Relaxed crystal structures

Zn2PbSiP4 (I-4), relaxed in r2SCAN:
{"group": "I-4", "cell": {"a": 5.551, "c": 11.043}, "sites": [["Zn", "2a", 0, 0, 0], ["Zn", "2c", 0, 0.5, 0.25], ["Pb", "2b", 0, 0, 0.5], ["Si", "2d", 0, 0.5, 0.75], ["P", "8g", 0.221, 0.2416, 0.8637]]}
